Relaxed point defects in Bi3ScO6 (R-3)

Each is one defect in a periodic cell, named by the atoms that it adds and removes. Nearby atoms may have rearranged, and its site needn't be the most stable one. Unless it was free, the lattice is the bulk crystal's, which may come from another functional.

One interstitial Ni atom (Bi18NiO36Sc6, charge +2, atomic moments summing to 1.9 μB), loosely relaxed in r2SCAN:
61
Lattice="5.1101 -8.8509 0 -5.1101 -8.8509 0 0 0 -10.6445" pbc="T T T"
Sc -5.106 -8.852 -10.612
O -1.314 -13.069 -9.996
O 1.746 -12.302 -10.001
O -0.433 -10.037 -10.005
Bi 0.879 -8.167 -9.262
Bi -2.406 -5.537 -9.261
Bi 1.523 -4.004 -9.261
O 3.534 -8.688 -9.112
O -4.173 -7.571 -9.122
O 0.64 -1.445 -9.111
Sc -0.004 -11.801 -8.899
Bi -0.905 -15.193 -8.55
Bi 3.394 -10.894 -8.545
Bi -2.485 -9.317 -8.538
O -0.963 -7.271 -8.409
O 1.67 -6.043 -8.408
O -0.709 -4.385 -8.417
O 0.442 -13.531 -7.731
O -1.75 -11.346 -7.743
O 1.268 -10.524 -7.749
Ni 5.107 -8.853 -7.739
Sc -0.001 -5.897 -7.072
O -0.512 -16.082 -6.55
O 3.966 -10.122 -6.546
O -3.441 -9.211 -6.545
O 0.651 -7.448 -5.773
O -1.683 -5.695 -5.786
O 1.02 -4.537 -5.801
Bi 0.856 -14.067 -5.678
Bi -2.397 -11.412 -5.683
Bi 1.531 -9.923 -5.688
Sc 5.107 -8.847 -5.118
O -1.038 -13.12 -4.879
O 1.651 -12.03 -4.905
O -0.618 -10.252 -4.903
Bi -1.598 -7.754 -4.943
Bi 2.409 -6.355 -4.939
Bi -0.81 -3.583 -4.946
O 3.33 -8.404 -4.143
O -3.842 -7.534 -4.141
O 0.482 -1.757 -4.137
Sc 0 -11.799 -3.55
O -1.293 -7.197 -2.888
O 1.776 -6.368 -2.885
O -0.46 -4.133 -2.894
O 0.652 -13.348 -2.259
O -1.668 -11.59 -2.256
O 1.027 -10.455 -2.271
Bi 2.664 -8.409 -2.08
Bi -3.507 -6.956 -2.079
Bi 0.829 -2.342 -2.079
Sc -0.002 -5.902 -1.782
Bi -1.58 -13.672 -1.424
Bi 2.405 -12.226 -1.421
Bi -0.832 -9.5 -1.426
O -0.691 -16.149 -1.181
O 4.107 -10.237 -1.164
O -3.406 -9.02 -1.168
O 0.516 -7.643 -0.665
O -1.775 -5.486 -0.663
O 1.25 -4.57 -0.671

One interstitial Ni atom (Bi18NiO36Sc6, charge +4), loosely relaxed in r2SCAN:
61
Lattice="5.1101 -8.8509 0 -5.1101 -8.8509 0 0 0 -10.6445" pbc="T T T"
Sc -5.1 -8.856 -10.609
O -1.37 -13.028 -10
O 1.754 -12.368 -9.997
O -0.373 -10.009 -10.003
Bi 0.893 -8.188 -9.316
Bi -2.423 -5.53 -9.319
Bi 1.535 -3.991 -9.307
Sc -0.001 -11.804 -8.901
O 3.647 -8.687 -8.923
O -4.202 -7.68 -8.932
O 0.59 -1.381 -8.933
Bi -0.954 -15.158 -8.578
Bi 3.388 -10.96 -8.556
Bi -2.41 -9.297 -8.557
O -0.893 -7.347 -8.405
O 1.703 -5.973 -8.412
O -0.781 -4.419 -8.426
O 0.436 -13.546 -7.754
O -1.743 -11.343 -7.752
O 1.282 -10.53 -7.754
Ni -5.098 -8.86 -7.749
Sc 0.006 -5.909 -7.07
O -0.567 -16.249 -6.661
O 4.154 -10.085 -6.644
O -3.549 -9.084 -6.648
O 0.669 -7.469 -5.78
O -1.689 -5.7 -5.787
O 1.031 -4.546 -5.798
Bi 0.909 -14.012 -5.69
Bi -2.368 -11.501 -5.69
Bi 1.452 -9.904 -5.688
Sc -5.108 -8.848 -5.07
Bi -1.64 -7.748 -4.951
Bi -0.778 -3.564 -4.958
O -1.045 -13.102 -4.915
O 1.644 -12.058 -4.934
O -0.595 -10.257 -4.943
Bi 2.424 -6.396 -4.943
O 3.353 -8.39 -4.115
O -3.825 -7.523 -4.147
O 0.476 -1.757 -4.126
Sc 0.001 -11.801 -3.538
O -1.322 -7.201 -2.9
O 1.781 -6.395 -2.898
O -0.448 -4.116 -2.914
O 0.66 -13.35 -2.276
O -1.691 -11.604 -2.294
O 1.025 -10.442 -2.294
Bi 2.643 -8.405 -2.062
Bi -3.48 -6.926 -2.074
Bi 0.846 -2.372 -2.071
Sc 0 -5.901 -1.814
Bi -1.579 -13.681 -1.44
Bi 2.414 -12.218 -1.437
Bi -0.837 -9.496 -1.441
O -3.378 -8.98 -1.06
O -0.751 -16.14 -1.027
O 4.121 -10.278 -1.044
O 0.484 -7.648 -0.702
O -1.785 -5.483 -0.716
O 1.252 -4.572 -0.707

One interstitial Ni atom (Bi18NiO36Sc6), loosely relaxed in r2SCAN:
61
Lattice="5.1101 -8.8509 0 -5.1101 -8.8509 0 0 0 -10.6445" pbc="T T T"
O -1.276 -13.148 -9.985
O 1.69 -12.236 -10.012
O -0.612 -10.054 -9.994
O 3.397 -8.619 -9.39
O -4.144 -7.414 -9.369
O 0.64 -1.515 -9.375
Bi -2.427 -5.511 -9.259
Bi 1.597 -4.056 -9.258
Bi 0.84 -8.189 -9.236
Sc -0.059 -11.793 -8.863
Bi 3.51 -10.694 -8.637
Bi -0.868 -15.355 -8.518
Bi -2.661 -9.285 -8.53
O 1.611 -6.157 -8.543
O -0.669 -4.368 -8.452
O -1.054 -7.23 -8.387
O 1.231 -10.472 -7.759
O 0.344 -13.527 -7.73
O -1.822 -11.274 -7.746
Sc 0.019 -5.891 -7.114
Ni 0.175 -3.027 -6.712
O 4.183 -10.288 -6.609
O -0.552 -15.951 -6.428
O -3.223 -9.201 -6.4
O 1.282 -4.49 -6.272
O 0.693 -7.475 -5.858
Bi 0.806 -14.158 -5.704
Bi -2.646 -11.327 -5.7
Bi 1.449 -9.882 -5.704
O -1.486 -5.586 -5.628
Sc -5.041 -8.844 -5.304
O 1.554 -12.021 -4.953
Bi 2.521 -6.371 -4.958
Bi -1.525 -7.764 -4.944
O -0.536 -10.127 -4.818
O -0.95 -13.367 -4.701
Bi -1.177 -3.571 -4.708
O 3.389 -8.368 -4.239
O -3.801 -7.481 -4.234
O 0.58 -1.592 -4.062
Sc -0.062 -11.824 -3.575
O -1.254 -7.229 -2.869
O 1.846 -6.376 -2.88
O -0.228 -4.199 -2.869
O -1.708 -11.62 -2.288
O 0.684 -13.321 -2.236
O 1.015 -10.535 -2.218
Bi 2.725 -8.444 -2.157
Bi -3.489 -6.934 -2.148
Bi 0.88 -2.289 -2.076
Sc 0.058 -5.93 -1.755
Bi -1.579 -13.712 -1.431
Bi 2.365 -12.188 -1.39
Bi -0.838 -9.507 -1.421
O -0.675 -16.145 -1.34
O 4.107 -10.164 -1.282
O -3.387 -8.978 -1.254
O 0.523 -7.721 -0.668
O -1.763 -5.53 -0.648
O 1.324 -4.68 -0.641
Sc 0.018 -17.644 -0.011

One interstitial Ni atom (Bi18NiO36Sc6, charge -2), loosely relaxed in r2SCAN:
61
Lattice="5.1101 -8.8509 0 -5.1101 -8.8509 0 0 0 -10.6445" pbc="T T T"
O -1.177 -13.163 -10.01
O 1.718 -12.231 -10.008
O -0.451 -9.972 -10.005
O 3.422 -8.518 -9.494
O -4.099 -7.42 -9.376
O 0.68 -1.466 -9.302
Bi 0.8 -8.118 -9.206
Bi -2.411 -5.492 -9.237
Bi 1.654 -3.905 -9.226
Sc -0.028 -11.783 -8.868
Bi 3.32 -10.581 -8.695
Bi -0.834 -15.338 -8.502
Bi -2.651 -9.259 -8.517
O -0.663 -4.346 -8.512
O -0.986 -7.117 -8.4
O 1.742 -5.961 -8.32
O -1.841 -11.308 -7.948
O 1.209 -10.427 -7.767
O 0.355 -13.49 -7.659
Ni 0.003 -2.941 -7.249
Sc 0.076 -5.766 -7.03
O 3.899 -10.071 -6.639
O -0.439 -15.987 -6.465
O -3.266 -9.22 -6.445
Bi -3.027 -11.491 -5.901
O 0.651 -7.535 -5.935
O -1.638 -5.661 -5.813
Bi 1.547 -9.859 -5.65
Bi 0.835 -14.164 -5.641
O 1.02 -4.845 -5.302
Sc 0.008 -0.017 -5.347
O 1.498 -12.013 -4.958
Bi -1.45 -7.89 -5.005
Bi 2.5 -6.35 -4.877
Bi -0.956 -3.653 -4.936
O -0.988 -13.47 -4.582
O -0.44 -9.963 -4.577
O -3.849 -7.602 -4.206
O 0.559 -1.78 -4.222
O 3.38 -8.62 -4.145
Sc -0.126 -11.78 -3.644
O -1.209 -7.209 -2.938
O 1.848 -6.47 -2.836
O -0.409 -4.14 -2.811
O 0.683 -13.312 -2.249
O -1.653 -11.605 -2.175
O 1.067 -10.529 -2.203
Bi -3.468 -6.971 -2.195
Bi 2.763 -8.505 -2.098
Bi 0.868 -2.398 -2.15
Sc 0.046 -5.901 -1.767
O -0.571 -16.197 -1.403
Bi -1.537 -13.697 -1.428
Bi 2.372 -12.222 -1.428
Bi -0.782 -9.485 -1.446
O 4.197 -10.222 -1.244
O -3.306 -8.981 -1.241
O 1.339 -4.582 -0.753
O 0.491 -7.628 -0.618
O -1.74 -5.52 -0.617
Sc -5.012 -8.8 -0.027

One interstitial Ni atom (Bi18NiO36Sc6, charge -1, atomic moments summing to 0.9 μB), loosely relaxed in r2SCAN:
61
Lattice="5.1101 -8.8509 0 -5.1101 -8.8509 0 0 0 -10.6445" pbc="T T T"
O -1.203 -13.135 -10.005
O 1.728 -12.233 -9.976
O -0.47 -9.97 -9.998
O 3.438 -8.492 -9.515
O -4.045 -7.321 -9.451
O 0.706 -1.432 -9.407
Bi 1.653 -3.954 -9.257
Bi 0.8 -8.166 -9.242
Bi -2.411 -5.525 -9.194
Sc -0.036 -11.782 -8.853
Bi 3.33 -10.545 -8.758
Bi -0.849 -15.299 -8.518
Bi -2.649 -9.281 -8.524
O -0.972 -7.155 -8.412
O -0.525 -4.369 -8.354
O 1.794 -5.967 -8.274
O -1.834 -11.285 -7.896
O 1.255 -10.405 -7.797
O 0.347 -13.478 -7.666
Ni -0.195 -2.897 -7.166
Sc 0.093 -5.908 -7.015
O 3.999 -10.076 -6.678
O -0.481 -15.964 -6.471
O -3.289 -9.225 -6.443
Bi -3.034 -11.456 -5.892
O 0.665 -7.596 -5.885
O -1.618 -5.746 -5.773
Bi 0.816 -14.179 -5.653
Bi 1.553 -9.875 -5.647
O 0.984 -4.808 -5.418
Sc 5.105 -8.844 -5.348
Bi -1.483 -7.924 -4.97
O 1.575 -12.049 -4.901
Bi 2.495 -6.33 -4.884
Bi -1.018 -3.76 -4.853
O -0.98 -13.444 -4.609
O -0.416 -10.039 -4.645
O 3.342 -8.566 -4.185
O -3.856 -7.563 -4.224
O 0.526 -1.76 -4.219
Sc -0.094 -11.801 -3.63
O -1.202 -7.221 -2.924
O 1.844 -6.403 -2.84
O -0.418 -4.155 -2.771
O 0.682 -13.318 -2.217
O -1.657 -11.601 -2.197
O 1.064 -10.529 -2.19
Bi -3.475 -6.949 -2.207
Bi 0.86 -2.331 -2.159
Bi 2.752 -8.48 -2.118
Sc 0.04 -5.917 -1.742
Bi -0.792 -9.496 -1.46
O -0.581 -16.158 -1.445
Bi -1.538 -13.698 -1.436
Bi 2.368 -12.221 -1.395
O 4.179 -10.169 -1.272
O -3.337 -8.987 -1.327
O 1.336 -4.624 -0.678
O 0.509 -7.66 -0.645
O -1.733 -5.53 -0.562
Sc -4.996 -8.75 -0.057

One interstitial Ni atom (Bi18NiO36Sc6, charge +1, atomic moments summing to 1 μB), loosely relaxed in r2SCAN:
61
Lattice="5.1101 -8.8509 0 -5.1101 -8.8509 0 0 0 -10.6445" pbc="T T T"
O -1.36 -13.069 -9.972
O 1.736 -12.285 -9.994
O -0.502 -10.073 -9.952
O -3.904 -10.548 -9.801
Bi -2.406 -5.566 -9.264
Bi 1.597 -3.901 -9.275
O 3.56 -8.779 -9.207
Bi 0.878 -8.141 -9.207
O -4.156 -7.772 -9.086
Sc -0.028 -11.847 -8.871
Bi -0.939 -15.323 -8.471
Bi 3.325 -10.94 -8.528
Bi -2.5 -9.352 -8.528
O -0.93 -7.19 -8.425
O -0.809 -4.376 -8.376
O 1.75 -6.187 -8.315
O 0.443 -13.591 -7.757
Ni 5.018 -9.008 -7.785
O -1.799 -11.44 -7.706
O 1.282 -10.644 -7.71
Sc 0.045 -5.827 -7.082
O -3.635 -9.379 -6.586
O 3.843 -10.075 -6.519
O -0.646 -15.793 -6.327
O 1.052 -4.415 -5.869
O -1.615 -5.667 -5.752
Bi 0.787 -14.091 -5.677
Bi 1.538 -9.892 -5.661
O 0.626 -7.373 -5.706
Bi -2.466 -11.415 -5.647
Sc 5.067 -8.84 -5.155
Bi -1.531 -7.728 -4.96
O -0.618 -10.207 -4.866
Bi 2.425 -6.334 -4.89
Bi -0.851 -3.566 -4.94
O -1.025 -13.085 -4.845
O 1.714 -11.907 -4.778
O -3.883 -7.467 -4.227
O 3.263 -8.396 -4.139
O 0.424 -1.713 -4.133
Sc 0.003 -11.739 -3.539
O -1.243 -7.191 -2.914
O -0.452 -4.154 -2.911
O 1.834 -6.341 -2.789
O 0.635 -13.302 -2.249
O -1.673 -11.571 -2.229
O 1.002 -10.418 -2.198
Bi -3.534 -6.933 -2.168
Bi 0.844 -2.318 -2.077
Bi 2.68 -8.404 -2.038
Sc 0.016 -5.879 -1.758
Bi -1.582 -13.663 -1.424
Bi 2.407 -12.218 -1.414
Bi -0.854 -9.505 -1.365
O -3.435 -8.972 -1.407
O -0.628 -16.171 -1.222
O 4.095 -10.25 -1.187
O 1.278 -4.523 -0.674
O 0.518 -7.616 -0.602
O -1.735 -5.435 -0.649
Sc -5.026 -8.914 -0.003

One interstitial Ni atom (Bi18NiO36Sc6, charge +3, atomic moments summing to 1 μB), loosely relaxed in r2SCAN:
61
Lattice="5.1101 -8.8509 0 -5.1101 -8.8509 0 0 0 -10.6445" pbc="T T T"
Sc 5.096 -8.863 -10.614
O -1.353 -13.051 -10.003
O 1.744 -12.332 -9.995
O -0.381 -10.024 -10.001
Bi 0.886 -8.196 -9.271
Bi -2.404 -5.533 -9.283
Bi 1.521 -3.986 -9.296
O 3.472 -8.692 -9.145
O -4.225 -7.669 -8.968
Sc -0.013 -11.802 -8.901
O 0.561 -1.364 -8.939
Bi -0.96 -15.175 -8.581
Bi 3.37 -10.897 -8.571
Bi -2.447 -9.285 -8.506
O -0.966 -7.293 -8.397
O 1.701 -5.972 -8.411
O -0.745 -4.414 -8.432
O -1.764 -11.362 -7.758
Ni 5.095 -8.84 -7.751
O 0.402 -13.536 -7.739
O 1.254 -10.502 -7.741
Sc 0.003 -5.911 -7.067
O -0.554 -16.229 -6.65
O 4.104 -10.054 -6.64
O -3.352 -9.152 -6.508
O 0.706 -7.487 -5.819
O -1.671 -5.698 -5.775
O 1.02 -4.555 -5.793
Bi 0.883 -14.009 -5.687
Bi -2.387 -11.441 -5.694
Bi 1.475 -9.892 -5.678
Sc -5.083 -8.855 -5.1
Bi 2.437 -6.384 -4.955
Bi -0.787 -3.582 -4.956
O -1.027 -13.109 -4.89
O 1.643 -12.062 -4.935
O -0.597 -10.25 -4.934
Bi -1.638 -7.759 -4.934
O 3.366 -8.385 -4.139
O -3.816 -7.543 -4.132
O 0.476 -1.766 -4.138
Sc 0.006 -11.799 -3.539
O -1.313 -7.218 -2.856
O 1.776 -6.409 -2.91
O -0.447 -4.14 -2.912
O 0.661 -13.342 -2.261
O -1.665 -11.598 -2.275
O 1.035 -10.438 -2.295
Bi 2.658 -8.4 -2.083
Bi -3.487 -6.952 -2.061
Bi 0.845 -2.372 -2.082
Sc 0.004 -5.916 -1.798
Bi -1.568 -13.676 -1.439
Bi 2.413 -12.224 -1.42
Bi -0.826 -9.498 -1.425
O -0.706 -16.144 -1.11
O 4.146 -10.303 -1.09
O -3.397 -9.002 -1.099
O 0.547 -7.665 -0.689
O -1.759 -5.477 -0.676
O 1.26 -4.582 -0.701
